Relaxed crystal structures

CsGeCl3 (R3m), relaxed in r2SCAN+rVV10:
{"group": "R3m", "cell": {"a": 7.567, "c": 9.311}, "sites": [["Cs", "3a", 0, 0, 0], ["Ge", "3a", 0, 0, 0.4859], ["Cl", "9b", 0.1534, -0.1534, 0.3485]]}

RbGeCl3 (P21/m), relaxed in r2SCAN+rVV10:
{"group": "P2_1/m", "cell": {"a": 5.76, "b": 6.873, "c": 7.743, "beta": 105.34}, "sites": [["Rb", "2e", 0.3229, 0.25, 0.7106], ["Ge", "2e", 0.0767, 0.25, 0.1195], ["Cl", "2e", 0.6761, 0.25, 0.1324], ["Cl", "4f", 0.1926, 0.0021, 0.3262]]}

RbGeBr3 (Pna21), relaxed in r2SCAN+rVV10:
{"group": "Pna2_1", "cell": {"a": 8.186, "b": 7.408, "c": 11.17}, "sites": [["Rb", "4a", 0.0911, 0.9605, 0.25], ["Ge", "4a", 0.5337, 0.0184, 0.0197], ["Br", "4a", 0.5065, 0.0799, 0.2418], ["Br", "4a", 0.2949, 0.6693, 0.0396], ["Br", "4a", 0.3184, 0.6911, 0.4668]]}

KGeCl3 (P213), relaxed in r2SCAN+rVV10:
{"group": "P2_13", "cell": {"a": 8.572}, "sites": [["K", "4a", 0.073, 0.073, 0.073], ["Ge", "4a", 0.3817, 0.3817, 0.3817], ["Cl", "12b", 0.2802, 0.5976, 0.5189]]}

NaGeCl3 (P213), relaxed in r2SCAN+rVV10:
{"group": "P2_13", "cell": {"a": 8.056}, "sites": [["Na", "4a", 0.0747, 0.0747, 0.0747], ["Ge", "4a", 0.3732, 0.3732, 0.3732], ["Cl", "12b", 0.2679, 0.62, 0.4977]]}

NaGeCl3 (R3c), relaxed in r2SCAN+rVV10:
{"group": "R3c", "cell": {"a": 7.066, "c": 19.326}, "sites": [["Na", "6a", 0, 0, 0.155], ["Ge", "6a", 0, 0, -0.0217], ["Cl", "18b", -0.0243, 0.265, 0.0487]]}

RbGeI3 (P212121), relaxed in r2SCAN+rVV10:
{"group": "P2_12_12_1", "cell": {"a": 10.15, "b": 4.482, "c": 16.785}, "sites": [["Rb", "4a", 0.4217, 0.2454, 0.0795], ["Ge", "4a", 0.1588, 0.2804, 0.3117], ["I", "4a", 0.2912, 0.2568, 0.4601], ["I", "4a", 0.167, 0.2619, 0.7486], ["I", "4a", 0.0251, 0.2419, 0.1374]]}

CsGeCl3 (P212121), relaxed in r2SCAN+rVV10:
{"group": "P2_12_12_1", "cell": {"a": 8.778, "b": 4.494, "c": 15.84}, "sites": [["Cs", "4a", 0.4098, 0.2298, 0.0925], ["Ge", "4a", 0.128, 0.3496, 0.3226], ["Cl", "4a", 0.2794, 0.2709, 0.4443], ["Cl", "4a", 0.1997, 0.3035, 0.7582], ["Cl", "4a", 0.0234, 0.2135, 0.1117]]}

LiGeCl3 (P213), relaxed in r2SCAN+rVV10:
{"group": "P2_13", "cell": {"a": 7.744}, "sites": [["Li", "4a", 0.0768, 0.0768, 0.0768], ["Ge", "4a", 0.3699, 0.3699, 0.3699], ["Cl", "12b", 0.2568, 0.6318, 0.497]]}

NaGeCl3 (P212121), relaxed in r2SCAN+rVV10:
{"group": "P2_12_12_1", "cell": {"a": 6.645, "b": 7.748, "c": 9.716}, "sites": [["Na", "4a", 0.2389, -0.01, 0.5133], ["Ge", "4a", 0.2406, 0.4262, 0.679], ["Cl", "4a", 0.0679, 0.0598, 0.7663], ["Cl", "4a", 0.1135, 0.3375, 0.4593], ["Cl", "4a", 0.1017, 0.328, 0.0838]]}

KGeCl3 (P212121), relaxed in r2SCAN+rVV10:
{"group": "P2_12_12_1", "cell": {"a": 7.785, "b": 7.991, "c": 8.757}, "sites": [["K", "4a", 0.1651, 0.0321, 0.3741], ["Ge", "4a", 0.201, 0.4594, 0.6522], ["Cl", "4a", 0.0102, 0.0914, 0.7062], ["Cl", "4a", 0.0243, 0.4064, 0.4354], ["Cl", "4a", 0.1848, 0.2916, 0.0615]]}

CsGeCl3 (P212121), relaxed in r2SCAN+rVV10:
{"group": "P2_12_12_1", "cell": {"a": 8.519, "b": 8.115, "c": 9.036}, "sites": [["Cs", "4a", 0.1827, 0.0338, 0.3709], ["Ge", "4a", 0.2053, 0.4637, 0.6554], ["Cl", "4a", -0.0273, 0.1194, 0.7107], ["Cl", "4a", 0.0459, 0.4318, 0.4426], ["Cl", "4a", 0.1649, 0.3073, 0.0632]]}

KGeCl3 (P21/m), relaxed in r2SCAN+rVV10:
{"group": "P2_1/m", "cell": {"a": 5.621, "b": 6.788, "c": 7.511, "beta": 105.33}, "sites": [["K", "2e", 0.3239, 0.25, 0.7055], ["Ge", "2e", 0.08, 0.25, 0.116], ["Cl", "2e", 0.6675, 0.25, 0.125], ["Cl", "4f", 0.1931, -0.0005, 0.3306]]}

KGeCl3 (P212121), relaxed in r2SCAN+rVV10:
{"group": "P2_12_12_1", "cell": {"a": 8.036, "b": 4.457, "c": 15.049}, "sites": [["K", "4a", 0.4122, 0.2498, 0.0947], ["Ge", "4a", 0.1278, 0.3605, 0.3214], ["Cl", "4a", 0.3023, 0.2771, 0.4443], ["Cl", "4a", 0.1858, 0.2924, 0.7499], ["Cl", "4a", 0.0246, 0.2306, 0.1027]]}

KGeCl3 (P212121), relaxed in r2SCAN+rVV10:
{"group": "P2_12_12_1", "cell": {"a": 7.242, "b": 8.053, "c": 9.53}, "sites": [["K", "4a", 0.2887, -0.0374, 0.5993], ["Ge", "4a", 0.2435, 0.4323, 0.7047], ["Cl", "4a", -0.01, 0.1317, 0.8161], ["Cl", "4a", 0.181, 0.3231, 0.4832], ["Cl", "4a", 0.0138, 0.3891, 0.1311]]}
